Relaxed structures from a DFT study of Al on Ge's site in Ge4Se3S (P-1)

They can include metastable forms and reference structures, such as a clean host or a free molecule. Learned potentials proposed many of the starting structures, and made any amorphous part.

A periodic cell (AlGe71S18Se54, charge -1), relaxed in r2SCAN+rVV10:
144
Lattice="7.2487 8.5952 -10.8559 7.1351 8.7137 10.8612 10.3895 -8.62 10.8881" pbc="T T T"
S 5.5 6.378 -7.046
Se 7.836 9.306 -7.003
Ge 7.876 6.756 -6.731
Ge 10.355 9.714 -6.728
Ge 7.555 4.643 -4.111
Ge 13.435 4.616 -4.071
Ge 10.025 7.611 -4.119
Se 10.082 5.06 -3.831
S 12.412 7.981 -3.785
Se 4.702 2.182 -1.619
Se 10.579 2.189 -1.604
Se 7.124 5.089 -1.616
Se 12.998 5.087 -1.588
Se 9.498 7.972 -1.63
Se 11.902 10.861 -1.633
Ge 2.169 1.87 -1.404
Ge 8.05 1.87 -1.405
Ge 6.974 7.637 -1.436
Ge 12.848 7.631 -1.412
Ge 9.389 10.509 -1.372
Ge 11.763 13.403 -1.409
Ge 13.965 1.829 -1.32
Ge 4.617 4.715 -1.333
Ge 10.488 4.72 -1.327
Ge 6.048 1.034 1.385
Ge 17.7 1.053 1.375
Ge 10.875 6.828 1.379
Ge 16.762 6.806 1.407
Ge 13.302 9.682 1.443
Ge 15.646 12.604 1.357
Ge 11.918 1.007 1.457
Ge 8.518 3.89 1.465
Se 3.522 0.702 1.63
Se 9.355 0.683 1.588
Ge 14.438 3.8 1.606
Se 8.364 6.444 1.646
Se 10.772 9.368 1.643
Se 16.645 9.364 1.636
Se 13.142 12.218 1.631
Se 15.53 15.136 1.637
Se 5.988 3.578 1.654
Se 11.894 3.56 1.681
Se 14.268 6.392 1.681
Se 15.28 0.712 1.818
Se 17.697 3.591 1.754
S 4.104 -2.209 3.8
S 9.938 -2.234 3.81
S 8.973 3.519 3.824
S 3.06 3.563 3.81
S 7.856 9.337 3.798
S 13.748 9.322 3.809
Se 6.448 0.701 3.869
Se 12.147 0.725 3.92
Se 5.396 6.493 3.858
Se 11.285 6.485 3.874
Se 17.18 6.552 3.907
Se 10.178 12.274 3.864
Se 16.054 12.263 3.859
S 14.868 3.677 4.028
Ge 6.492 -1.83 4.131
Ge 9.065 1.068 4.092
Ge 5.439 3.93 4.135
Ge 11.343 3.913 4.144
Ge 7.92 6.912 4.127
Ge 13.811 6.904 4.148
Ge 10.243 9.724 4.127
Ge 16.134 9.706 4.128
Ge 12.71 12.688 4.122
Ge 12.315 -1.749 4.181
Ge 17.217 3.97 4.301
Ge 15.016 1.461 4.965
Ge 8.637 -1.016 6.749
Ge 14.558 -1.04 6.743
Al 16.965 1.706 6.736
Ge 5.106 1.814 6.73
Ge 10.952 1.762 6.662
Ge 7.562 4.786 6.743
Ge 13.459 4.858 6.728
Ge 12.367 10.568 6.749
Ge 12.058 -3.976 6.768
Ge 19.337 4.801 6.759
Ge 9.89 7.603 6.752
Ge 15.786 7.624 6.757
Ge 21.652 7.589 6.792
Ge 18.269 10.558 6.778
Se 14.593 -3.581 7.045
Se 7.623 2.231 7.02
Se 19.376 2.242 6.997
Se 13.48 2.263 7.008
Se 12.416 8.012 7.036
Se 8.711 -3.562 7.056
S 16.942 -0.655 7.082
S 11.028 -0.645 7.077
S 9.945 5.176 7.071
S 15.841 5.205 7.083
S 21.717 5.161 7.103
Se 18.312 8.011 7.06
S 14.752 10.934 7.081
S 20.643 10.916 7.145
Se 16.424 2.261 9.14
Se 8.127 -0.652 9.241
Se 14.019 -0.659 9.239
Se 10.562 2.254 9.191
Se 7.038 5.135 9.233
Se 12.922 5.117 9.225
Se 9.455 8.043 9.247
Se 9.235 -6.432 9.267
Se 11.631 -3.514 9.272
Se 18.797 5.118 9.254
Se 15.33 8.039 9.25
Se 21.228 8.008 9.293
Ge 10.394 4.787 9.431
Ge 16.272 4.79 9.446
Ge 11.484 -0.968 9.454
Ge 8.055 1.887 9.517
Ge 13.973 1.856 9.543
Ge 6.943 7.673 9.537
Ge 12.824 7.657 9.539
Ge 9.127 -3.896 9.562
Ge 18.713 7.653 9.57
Ge 15.374 -1.798 12.247
Ge 14.271 3.99 12.232
Ge 12.962 -4.707 12.342
Ge 11.918 1.088 12.303
Ge 17.823 1.076 12.315
Ge 20.164 4.042 12.261
Ge 10.801 6.881 12.29
Ge 16.667 6.855 12.299
Ge 22.559 6.965 12.33
Se 12.865 -2.15 12.528
Se 15.293 0.747 12.505
Se 11.763 3.628 12.49
Se 17.651 3.618 12.502
Se 14.145 6.515 12.496
Se 20.033 6.566 12.557
S 12.376 0.749 14.674
Se 14.682 3.644 14.733
Ge 12.437 -1.666 15.015
Ge 14.761 1.101 14.994
Ge 11.323 4.088 14.986
Ge 17.201 4.076 14.989
Ge 16.87 1.946 17.632
Se 16.93 -0.605 17.914
S 19.255 2.317 17.965

A periodic cell (AlGe71S18Se54, charge +1), relaxed in r2SCAN+rVV10:
144
Lattice="7.2487 8.5952 -10.8559 7.1351 8.7137 10.8612 10.3895 -8.62 10.8881" pbc="T T T"
S 5.509 6.38 -7.061
Se 7.818 9.319 -7.026
Ge 7.889 6.769 -6.745
Ge 10.331 9.741 -6.733
Ge 7.549 4.614 -4.127
Ge 13.406 4.609 -4.1
Ge 9.997 7.594 -4.136
Se 10.066 5.051 -3.842
S 12.386 7.961 -3.802
Se 11.809 10.85 -1.696
Se 4.715 2.139 -1.625
Se 10.571 2.188 -1.6
Se 7.112 5.064 -1.624
Se 12.98 5.078 -1.609
Se 9.447 7.983 -1.65
Ge 11.719 13.385 -1.466
Ge 2.184 1.809 -1.411
Ge 13.945 1.828 -1.401
Ge 8.043 1.871 -1.408
Ge 6.947 7.577 -1.362
Ge 12.842 7.623 -1.43
Ge 9.302 10.516 -1.406
Ge 4.599 4.673 -1.334
Ge 10.47 4.722 -1.337
Ge 17.834 1.022 1.358
Ge 6.082 1.062 1.372
Ge 11.931 1.056 1.382
Ge 8.474 3.926 1.427
Ge 14.359 3.917 1.389
Ge 10.845 6.832 1.35
Ge 16.729 6.819 1.36
Ge 13.273 9.682 1.426
Ge 15.651 12.588 1.355
Se 15.314 0.647 1.588
Se 3.578 0.679 1.648
Se 11.831 3.582 1.632
Se 17.722 3.567 1.638
Se 8.335 6.465 1.644
Se 14.214 6.459 1.617
Se 10.747 9.36 1.641
Se 16.636 9.359 1.623
Se 13.132 12.222 1.616
Se 15.565 15.124 1.637
Se 9.451 0.675 1.737
Se 5.955 3.591 1.651
S 14.812 3.533 3.745
S 4.133 -2.206 3.825
S 3.023 3.565 3.801
S 8.931 3.582 3.812
S 13.735 9.318 3.792
S 10.018 -2.225 3.855
Se 6.496 0.724 3.899
Se 12.402 0.678 3.89
Se 5.368 6.484 3.876
Se 11.268 6.485 3.854
Se 17.117 6.482 3.865
S 7.859 9.321 3.857
Se 10.189 12.249 3.874
Se 16.042 12.257 3.865
Ge 14.931 1.095 4.06
Ge 5.407 3.937 4.144
Ge 11.338 3.949 4.118
Ge 17.187 3.928 4.1
Ge 7.899 6.893 4.148
Ge 13.8 6.894 4.11
Ge 19.641 6.892 4.148
Ge 10.253 9.692 4.148
Ge 16.119 9.701 4.12
Ge 12.714 12.662 4.113
Ge 18.568 12.667 4.142
Ge 12.419 -1.896 4.159
Ge 6.517 -1.848 4.172
Ge 8.989 1.209 4.186
Ge 11 1.538 6.398
Ge 8.591 -1.095 6.709
Ge 5.086 1.788 6.686
Ge 13.668 4.713 6.702
Ge 7.552 4.777 6.73
Ge 12.37 10.512 6.743
Ge 12.064 -4.024 6.771
Ge 14.423 -1.049 6.805
Ge 19.198 4.849 6.808
Ge 21.632 7.549 6.759
Ge 9.892 7.57 6.751
Ge 15.816 7.618 6.793
Ge 18.234 10.558 6.766
Se 14.207 2.179 6.937
Se 8.681 -3.611 7.038
S 11.004 -0.751 6.998
Se 7.608 2.211 6.994
Se 18.999 2.27 6.975
S 9.942 5.145 7.03
Se 12.433 7.951 7.009
Se 14.584 -3.59 7.055
S 16.791 -0.565 7.129
S 21.623 5.119 7.068
S 15.963 5.202 7.148
Se 18.32 8.013 7.057
S 14.754 10.91 7.078
S 20.612 10.907 7.095
Al 16.652 1.69 7.398
Se 10.639 2.168 8.981
Se 9.218 -6.458 9.248
Se 8.137 -0.689 9.199
Se 12.978 5.038 9.173
Se 7.009 5.088 9.212
Se 9.46 7.983 9.244
Se 11.604 -3.545 9.258
Se 13.943 -0.669 9.289
Se 18.795 5.152 9.322
Se 15.345 8.041 9.28
Se 21.233 8.004 9.261
Ge 11.42 -0.997 9.438
Ge 10.45 4.679 9.357
Ge 9.104 -3.933 9.548
Ge 8.146 1.838 9.467
Ge 13.873 1.879 9.51
Ge 6.942 7.62 9.511
Ge 12.835 7.582 9.5
Ge 16.277 4.904 9.566
Ge 18.73 7.687 9.566
Se 16.401 2.302 9.673
Ge 13 -4.693 12.314
Ge 15.351 -1.777 12.272
Ge 11.915 1.088 12.313
Ge 14.27 3.994 12.268
Ge 20.15 3.97 12.271
Ge 10.849 6.847 12.308
Ge 22.597 6.808 12.318
Ge 17.784 1.075 12.394
Ge 16.715 6.84 12.361
Se 12.841 -2.15 12.518
Se 11.754 3.631 12.497
Se 14.187 6.529 12.545
Se 20.066 6.507 12.534
Se 15.254 0.742 12.601
Se 17.652 3.622 12.621
S 12.322 0.723 14.683
Se 14.661 3.655 14.764
Ge 14.702 1.1 15.075
Ge 17.188 4.062 15.094
Ge 16.882 1.893 17.618
Se 16.919 -0.656 17.902
S 19.264 2.276 17.969

A periodic cell (AlGe71S18Se54, atomic moments summing to 0.5 μB), relaxed in r2SCAN+rVV10:
144
Lattice="7.2487 8.5952 -10.8559 7.1351 8.7137 10.8612 10.3895 -8.62 10.8881" pbc="T T T"
S 5.516 6.373 -7.048
Se 7.872 9.29 -6.976
Ge 7.908 6.732 -6.721
Ge 7.561 4.62 -4.121
Ge 13.443 4.616 -4.094
Ge 10.045 7.584 -4.126
Se 10.091 5.034 -3.838
S 12.426 7.968 -3.788
Se 4.7 2.179 -1.628
Se 10.583 2.165 -1.61
Se 7.125 5.082 -1.631
Se 13.005 5.065 -1.603
Se 9.488 7.953 -1.646
Se 11.905 10.845 -1.635
Ge 6.963 7.628 -1.46
Ge 8.055 1.844 -1.409
Ge 13.934 1.829 -1.393
Ge 2.173 1.851 -1.42
Ge 12.855 7.611 -1.414
Ge 9.39 10.488 -1.377
Ge 11.756 13.387 -1.43
Ge 4.616 4.714 -1.343
Ge 10.493 4.699 -1.331
Ge 11.969 1.049 1.41
Ge 17.813 1.046 1.41
Ge 6.064 1.055 1.358
Ge 8.497 3.916 1.447
Ge 10.852 6.833 1.36
Ge 16.741 6.798 1.405
Ge 13.294 9.693 1.442
Ge 15.654 12.595 1.359
Ge 14.382 3.908 1.467
Se 3.554 0.691 1.637
Se 5.971 3.589 1.642
Se 8.34 6.464 1.632
Se 10.764 9.37 1.637
Se 13.141 12.235 1.636
Se 15.565 15.13 1.648
Se 9.451 0.687 1.658
Se 11.857 3.585 1.671
Se 14.226 6.451 1.663
Se 16.647 9.339 1.662
Se 15.325 0.689 1.754
Se 17.717 3.56 1.754
S 4.142 -2.219 3.811
S 10.017 -2.227 3.826
S 3.067 3.559 3.808
S 8.928 3.559 3.819
S 7.842 9.341 3.797
S 13.725 9.334 3.816
Se 6.471 0.713 3.862
Se 12.351 0.713 3.919
S 14.787 3.571 3.86
Se 5.381 6.503 3.853
Se 11.251 6.501 3.867
Se 17.137 6.483 3.914
Se 10.171 12.267 3.853
Se 16.06 12.255 3.863
Ge 6.529 -1.84 4.14
Ge 3.151 1.133 4.136
Ge 9 1.131 4.147
Ge 5.447 3.948 4.131
Ge 7.907 6.917 4.121
Ge 13.778 6.915 4.15
Ge 10.229 9.715 4.124
Ge 16.116 9.702 4.149
Ge 12.701 12.665 4.128
Ge 12.402 -1.84 4.164
Ge 11.309 3.949 4.155
Ge 19.665 6.893 4.164
Ge 14.9 1.183 4.281
Ge 17.147 3.907 4.27
Ge 14.515 -1.035 6.738
Al 17.009 1.646 6.699
Ge 5.118 1.8 6.729
Ge 10.968 1.793 6.734
Ge 7.569 4.773 6.742
Ge 13.432 4.784 6.747
Ge 19.336 4.78 6.746
Ge 9.892 7.582 6.749
Ge 12.37 10.542 6.746
Ge 12.058 -3.987 6.772
Ge 8.66 -1.018 6.755
Ge 15.768 7.6 6.75
Ge 21.657 7.572 6.776
Ge 18.258 10.535 6.764
Se 8.719 -3.571 7.037
Se 14.586 -3.576 7.037
S 16.912 -0.663 7.029
Se 7.636 2.219 7.023
Se 13.485 2.222 7.021
Se 19.399 2.218 6.986
Se 12.421 7.99 7.025
Se 18.304 7.986 7.039
S 11.043 -0.635 7.08
S 21.718 5.144 7.086
S 9.954 5.157 7.071
S 15.821 5.18 7.062
S 14.756 10.915 7.08
S 20.645 10.907 7.095
Se 16.415 2.248 9.065
Se 8.132 -0.66 9.243
Se 14.011 -0.669 9.229
Se 10.548 2.243 9.239
Se 7.033 5.12 9.229
Se 12.912 5.117 9.238
Se 18.796 5.104 9.235
Se 9.46 8.02 9.242
Se 15.339 8.016 9.25
Se 9.213 -6.44 9.269
Se 11.633 -3.539 9.268
Se 21.225 8.001 9.274
Ge 11.482 -0.99 9.449
Ge 10.386 4.784 9.441
Ge 16.27 4.767 9.415
Ge 9.121 -3.903 9.544
Ge 8.043 1.877 9.527
Ge 13.939 1.865 9.508
Ge 18.71 7.637 9.541
Ge 6.947 7.656 9.516
Ge 12.827 7.651 9.528
Ge 15.356 -1.79 12.239
Ge 14.285 3.992 12.231
Ge 20.165 4.001 12.239
Ge 12.981 -4.701 12.336
Ge 11.922 1.077 12.313
Ge 17.808 1.078 12.314
Ge 10.844 6.862 12.302
Ge 16.726 6.857 12.317
Ge 22.602 6.873 12.343
Se 12.844 -2.154 12.525
Se 15.279 0.751 12.499
Se 11.771 3.624 12.504
Se 17.651 3.623 12.494
Se 14.197 6.529 12.512
Se 20.074 6.535 12.535
S 12.364 0.723 14.684
Se 14.691 3.652 14.735
Ge 14.753 1.099 14.995
Ge 11.34 4.069 14.996
Ge 17.221 4.061 14.994
Ge 16.876 1.931 17.637
Se 16.936 -0.622 17.9
S 19.263 2.305 17.956

A periodic cell (AlGe31S8Se24, charge +1), relaxed in r2SCAN+rVV10:
64
Lattice="-11.7588 0.0165 -0.0215 3.5389 -2.9523 -10.8487 -3.7098 -11.5476 0.0072" pbc="T T T"
Ge -1.099 -7.665 -9.559
Ge -11.753 -13.43 -9.501
Ge -5.909 -13.416 -9.522
Ge -3.454 -10.573 -9.466
Ge -6.973 -7.652 -9.507
Ge 1.353 -4.802 -9.451
Ge -9.321 -10.552 -9.443
Ge -4.532 -4.783 -9.397
Se -2.509 -13.812 -9.253
Se -3.601 -8.031 -9.251
Se -1.175 -5.13 -9.256
Se -8.401 -13.792 -9.203
Se -5.975 -10.9 -9.226
Se -0.084 -10.911 -9.218
Se -9.469 -8.02 -9.238
Se -7.048 -5.131 -9.19
S -8.884 -10.914 -7.068
S -3.003 -10.929 -7.103
S -9.984 -5.123 -7.092
Se -6.537 -7.988 -7.007
Se -0.673 -7.991 -7.045
S -4.077 -5.155 -7.037
Se -7.642 -2.182 -7
Se -1.724 -2.218 -7.02
Ge -2.904 -13.357 -6.771
Ge -8.822 -13.32 -6.722
Ge -6.499 -10.533 -6.734
Ge -0.614 -10.532 -6.748
Ge -4.015 -7.579 -6.72
Ge -9.92 -7.535 -6.746
Ge -1.687 -4.766 -6.743
Ge -7.604 -4.73 -6.722
Ge -2.979 -1.24 -4.292
Ge -4.324 -9.769 -4.168
Ge -7.91 -6.942 -4.201
Ge -2.032 -6.948 -4.152
Ge -5.389 -4.018 -4.212
Ge -10.301 -9.646 -4.121
Ge 0.349 -3.927 -4.094
Se -10.215 -12.223 -3.854
Se -5.389 -6.544 -3.87
Se -4.153 -12.315 -3.839
S -1.952 -9.377 -3.782
S -7.905 -9.345 -3.826
Se -11.289 -6.453 -3.842
S -8.982 -3.57 -3.792
S -2.995 -3.641 -3.842
Al -8.663 -1.425 -3.441
Se -4.893 -9.386 -1.685
Se -8.328 -6.502 -1.663
Se -5.919 -3.628 -1.681
Se -3.463 -0.733 -1.743
Se -10.79 -9.31 -1.625
Se -2.472 -6.484 -1.647
Se -11.871 -3.569 -1.621
Ge -7.397 -9.745 -1.461
Ge -13.309 -9.541 -1.416
Ge -4.974 -6.86 -1.354
Ge -2.633 -3.946 -1.436
Se -9.501 -0.587 -1.441
Ge -10.846 -6.785 -1.327
Ge -8.404 -4.036 -1.271
Ge -5.898 -1.127 -1.252
Ge -0.288 -1.071 -1.311

A periodic cell (AlGe31S8Se24, charge +1), relaxed in r2SCAN+rVV10:
64
Lattice="-11.7588 0.0165 -0.0215 3.5389 -2.9523 -10.8487 -3.7098 -11.5476 0.0072" pbc="T T T"
Ge -11.811 -13.388 -9.453
Ge -5.878 -13.405 -9.484
Ge -3.49 -10.523 -9.475
Ge -1.092 -7.685 -9.492
Ge -6.965 -7.633 -9.542
Ge -9.347 -10.579 -9.429
Ge -4.487 -4.781 -9.395
Ge 1.372 -4.798 -9.407
Se -8.381 -13.799 -9.186
Se -5.999 -10.883 -9.219
Se -9.468 -8.038 -9.234
Se -3.605 -7.994 -9.221
Se -1.137 -5.153 -9.177
Se -7.018 -5.095 -9.232
Se -2.516 -13.803 -9.084
Se -0.115 -10.904 -9.064
S -8.881 -10.895 -7.057
S -3.099 -10.857 -7.066
S -9.935 -5.192 -7.067
Se -0.676 -8.028 -6.96
Se -6.543 -7.948 -7.031
S -4.049 -5.121 -7.03
Se -1.708 -2.189 -6.957
Se -7.597 -2.247 -6.88
Ge -8.746 -13.292 -6.671
Ge -6.499 -10.491 -6.717
Ge -9.888 -7.608 -6.728
Ge -4.017 -7.542 -6.706
Ge -7.559 -4.859 -6.719
Ge -1.66 -4.754 -6.681
Ge -2.958 -13.22 -6.63
Ge -0.751 -10.528 -6.618
Al -8.55 -1.548 -4.535
Ge -10.224 -9.701 -4.179
Ge 0.418 -4.012 -4.175
Ge -4.452 -9.663 -4.068
Ge -7.92 -6.928 -4.147
Ge -2.097 -6.854 -4.108
Ge -5.416 -3.961 -4.127
Ge -3.163 -1.123 -4.122
Se -10.063 -12.264 -3.929
Se -4.39 -12.223 -3.854
S -8.911 -3.72 -3.923
S -7.854 -9.336 -3.8
S -2.056 -9.253 -3.819
Se -11.317 -6.505 -3.845
Se -5.402 -6.501 -3.824
S -3.052 -3.548 -3.77
Se -9.415 -0.707 -2.305
Se -10.784 -9.371 -1.699
Se -11.823 -3.563 -1.71
Ge -13.278 -9.819 -1.564
Se -4.924 -9.33 -1.568
Se -8.368 -6.447 -1.645
Se -2.495 -6.442 -1.603
Se -5.972 -3.577 -1.645
Se -3.577 -0.662 -1.617
Ge -8.494 -3.902 -1.474
Ge -0.041 -1.063 -1.45
Ge -7.451 -9.676 -1.408
Ge -2.594 -3.899 -1.4
Ge -6.094 -1.049 -1.377
Ge -10.871 -6.836 -1.34
Ge -5.004 -6.794 -1.314

A periodic cell (AlGe71S18Se54, atomic moments summing to 0.5 μB), relaxed in r2SCAN+rVV10:
144
Lattice="7.2487 8.5952 -10.8559 7.1351 8.7137 10.8612 10.3895 -8.62 10.8881" pbc="T T T"
S 5.517 6.376 -7.051
Se 7.864 9.3 -6.988
Ge 7.904 6.743 -6.722
Ge 7.555 4.622 -4.11
Ge 13.434 4.619 -4.091
Ge 10.043 7.581 -4.127
Se 10.08 5.03 -3.834
S 12.422 7.965 -3.786
Se 9.485 7.953 -1.651
Se 4.701 2.173 -1.638
Se 10.588 2.169 -1.622
Se 7.116 5.082 -1.62
Se 12.999 5.069 -1.598
Se 11.903 10.85 -1.638
Ge 6.961 7.621 -1.45
Ge 2.173 1.847 -1.419
Ge 8.058 1.842 -1.412
Ge 13.935 1.832 -1.394
Ge 12.85 7.61 -1.416
Ge 9.392 10.489 -1.379
Ge 11.761 13.387 -1.428
Ge 4.61 4.71 -1.346
Ge 10.491 4.703 -1.335
Ge 6.071 1.049 1.364
Ge 11.96 1.042 1.414
Ge 17.821 1.037 1.4
Ge 8.498 3.911 1.446
Ge 10.854 6.825 1.364
Ge 16.742 6.798 1.407
Ge 13.294 9.68 1.446
Ge 15.654 12.583 1.364
Ge 14.377 3.901 1.472
Se 3.565 0.683 1.637
Se 8.347 6.453 1.627
Se 10.762 9.361 1.644
Se 13.144 12.218 1.629
Se 9.448 0.673 1.651
Se 15.329 0.678 1.739
Se 5.972 3.587 1.653
Se 11.851 3.577 1.678
Se 17.717 3.559 1.749
Se 14.233 6.44 1.654
Se 16.647 9.339 1.67
Se 15.563 15.117 1.655
S 4.142 -2.22 3.812
S 10.019 -2.226 3.826
S 3.062 3.556 3.806
S 8.934 3.555 3.814
S 7.844 9.332 3.794
S 13.726 9.323 3.816
Se 10.178 12.265 3.85
Se 6.478 0.717 3.864
Se 12.368 0.717 3.912
S 14.8 3.559 3.853
Se 5.383 6.497 3.85
Se 11.261 6.494 3.863
Se 17.139 6.469 3.907
Se 16.059 12.255 3.865
Ge 6.525 -1.838 4.146
Ge 3.138 1.128 4.129
Ge 9.006 1.127 4.139
Ge 5.44 3.943 4.135
Ge 7.909 6.905 4.116
Ge 13.787 6.901 4.141
Ge 10.228 9.709 4.127
Ge 12.706 12.664 4.121
Ge 12.403 -1.838 4.166
Ge 11.312 3.941 4.158
Ge 19.664 6.883 4.157
Ge 16.11 9.699 4.153
Ge 14.915 1.165 4.262
Ge 17.161 3.897 4.26
Ge 14.511 -1.031 6.75
Ge 5.11 1.798 6.728
Ge 10.986 1.782 6.737
Ge 7.576 4.765 6.738
Ge 13.451 4.762 6.739
Ge 12.374 10.534 6.741
Ge 12.058 -3.985 6.778
Ge 8.663 -1.02 6.751
Al 16.975 1.668 6.784
Ge 19.332 4.778 6.756
Ge 9.893 7.578 6.755
Ge 15.773 7.584 6.761
Ge 21.652 7.568 6.781
Ge 18.256 10.532 6.756
Se 8.71 -3.572 7.042
Se 14.585 -3.578 7.041
S 16.901 -0.647 7.046
Se 7.623 2.209 7.024
Se 13.505 2.204 7.035
Se 19.371 2.214 6.998
Se 12.42 7.982 7.027
Se 18.301 7.981 7.045
S 11.044 -0.643 7.087
S 21.712 5.139 7.092
S 9.957 5.151 7.073
S 15.832 5.159 7.072
S 14.757 10.914 7.078
S 20.637 10.908 7.099
Se 16.399 2.252 9.135
Se 8.128 -0.664 9.232
Se 14.006 -0.672 9.235
Se 10.541 2.245 9.232
Se 7.039 5.119 9.219
Se 12.919 5.108 9.223
Se 18.799 5.105 9.239
Se 9.459 8.022 9.247
Se 9.215 -6.441 9.251
Se 11.625 -3.536 9.271
Se 15.337 8.019 9.258
Se 21.222 8.009 9.277
Ge 10.393 4.78 9.439
Ge 16.27 4.781 9.431
Ge 9.119 -3.905 9.542
Ge 11.475 -0.995 9.457
Ge 8.038 1.875 9.519
Ge 13.914 1.864 9.527
Ge 12.831 7.644 9.525
Ge 18.713 7.642 9.543
Ge 6.949 7.656 9.515
Ge 15.36 -1.793 12.243
Ge 14.283 3.986 12.233
Ge 20.161 3.989 12.242
Ge 12.986 -4.705 12.335
Ge 11.922 1.074 12.317
Ge 17.807 1.068 12.314
Ge 16.72 6.848 12.321
Ge 10.842 6.857 12.306
Ge 22.6 6.862 12.339
Se 12.853 -2.16 12.521
Se 15.277 0.748 12.52
Se 11.776 3.616 12.499
Se 17.651 3.608 12.502
Se 14.189 6.521 12.525
Se 20.068 6.526 12.545
S 12.36 0.716 14.684
Se 14.692 3.652 14.73
Ge 14.742 1.098 15.004
Ge 11.337 4.066 14.991
Ge 17.218 4.061 14.994
Ge 16.88 1.923 17.627
Se 16.93 -0.632 17.904
S 19.263 2.303 17.96

A periodic cell (AlGe31S8Se24, charge +1), relaxed in HSE06:
64
Lattice="-11.7588 0.0165 -0.0215 3.5389 -2.9523 -10.8487 -3.7098 -11.5476 0.0072" pbc="T T T"
Ge -11.725 -13.406 -9.52
Ge -5.888 -13.416 -9.519
Ge -3.436 -10.566 -9.474
Ge -9.328 -10.524 -9.463
Ge -1.086 -7.652 -9.548
Ge -6.967 -7.637 -9.509
Ge -4.506 -4.798 -9.366
Ge 1.36 -4.802 -9.438
Se -2.474 -13.811 -9.27
Se -3.581 -8.029 -9.253
Se -1.162 -5.121 -9.258
Se -5.96 -10.902 -9.226
Se -0.085 -10.892 -9.243
Se -9.466 -8 -9.227
Se -7.035 -5.118 -9.163
Se -8.35 -13.799 -9.086
S -8.89 -10.877 -7.083
S -2.977 -10.932 -7.118
S -9.977 -5.114 -7.093
Se -6.529 -7.996 -7.014
Se -0.679 -7.971 -7.043
S -4.043 -5.187 -7.026
Se -7.618 -2.176 -7.017
Se -1.68 -2.25 -7.018
Ge -2.87 -13.356 -6.801
Ge -6.492 -10.516 -6.755
Ge -0.599 -10.508 -6.78
Ge -1.642 -4.817 -6.758
Ge -8.851 -13.227 -6.679
Ge -3.994 -7.601 -6.741
Ge -9.921 -7.522 -6.738
Ge -7.6 -4.724 -6.713
Ge -2.979 -1.407 -4.536
Ge -4.155 -9.8 -4.179
Ge -7.946 -6.948 -4.186
Ge -5.444 -4.071 -4.236
Ge -10.409 -9.603 -4.088
Ge -1.985 -6.928 -4.141
Ge 0.327 -3.939 -4.069
Se -3.684 -12.315 -3.864
Se -10.586 -12.165 -3.929
Se -5.409 -6.578 -3.881
S -3.043 -3.701 -3.896
S -7.985 -9.336 -3.848
Se -11.256 -6.453 -3.826
S -9.074 -3.445 -3.767
S -1.849 -9.331 -3.73
Al -9.212 -1.198 -3.472
Se -3.562 -0.748 -1.977
Se -5.974 -3.589 -1.752
Se -4.875 -9.449 -1.73
Se -2.485 -6.456 -1.658
Se -8.35 -6.442 -1.676
Se -10.79 -9.3 -1.574
Se -11.899 -3.562 -1.601
Ge -7.401 -9.801 -1.543
Ge -2.665 -3.91 -1.461
Ge -6.031 -1.069 -1.489
Ge -4.974 -6.912 -1.385
Ge -8.466 -3.943 -1.388
Ge -13.305 -9.524 -1.343
Ge -10.84 -6.769 -1.313
Ge -0.221 -1.044 -1.296
Se -9.461 -0.563 -1.202

A periodic cell (AlGe31S8Se24, net moment 1 μB), relaxed in HSE06:
64
Lattice="-11.7588 0.0165 -0.0215 3.5389 -2.9523 -10.8487 -3.7098 -11.5476 0.0072" pbc="T T T"
Ge -11.768 -13.403 -9.487
Ge -5.85 -13.438 -9.486
Ge -6.971 -7.651 -9.535
Ge -1.08 -7.65 -9.486
Ge -9.351 -10.576 -9.438
Ge -3.436 -10.573 -9.427
Ge -4.509 -4.807 -9.439
Ge 1.352 -4.767 -9.42
Se -8.359 -13.823 -9.237
Se -5.956 -10.905 -9.231
Se -9.467 -8.043 -9.227
Se -3.58 -8.035 -9.216
Se -7.034 -5.119 -9.249
Se -1.165 -5.114 -9.201
Se -2.483 -13.797 -9.106
Se -0.097 -10.911 -9.107
S -8.85 -10.932 -7.084
S -9.941 -5.146 -7.085
S -4.074 -5.138 -7.071
S -3.023 -10.886 -7.032
Se -6.543 -7.994 -7.037
Se -0.671 -7.987 -6.981
Se -7.596 -2.242 -6.995
Se -1.75 -2.205 -6.979
Ge -7.557 -4.79 -6.754
Ge -8.772 -13.34 -6.747
Ge -6.478 -10.538 -6.748
Ge -9.907 -7.548 -6.737
Ge -4.027 -7.549 -6.729
Ge -1.694 -4.749 -6.713
Ge -2.917 -13.255 -6.586
Ge -0.673 -10.543 -6.602
Ge -10.242 -9.706 -4.154
Ge -7.912 -6.941 -4.156
Al -8.843 -1.29 -4.241
Ge -3.107 -1.169 -4.17
Ge -4.383 -9.71 -4.122
Ge -2.058 -6.909 -4.13
Ge -5.431 -3.963 -4.15
Ge 0.41 -3.966 -4.142
Se -10.167 -12.25 -3.902
Se -11.29 -6.475 -3.853
S -8.959 -3.59 -3.872
Se -4.314 -12.259 -3.846
S -7.867 -9.343 -3.797
S -2.005 -9.308 -3.802
Se -5.394 -6.502 -3.839
S -3.057 -3.579 -3.792
Se -9.45 -0.656 -1.871
Se -10.775 -9.361 -1.675
Se -8.36 -6.431 -1.669
Se -11.843 -3.579 -1.675
Se -5.973 -3.584 -1.669
Se -3.57 -0.671 -1.674
Se -4.901 -9.365 -1.634
Se -2.487 -6.44 -1.631
Ge -13.29 -9.706 -1.47
Ge -8.495 -3.896 -1.475
Ge -7.42 -9.694 -1.427
Ge -10.852 -6.832 -1.356
Ge -2.61 -3.907 -1.418
Ge -6.068 -1.057 -1.385
Ge -0.146 -1.068 -1.367
Ge -4.982 -6.835 -1.339
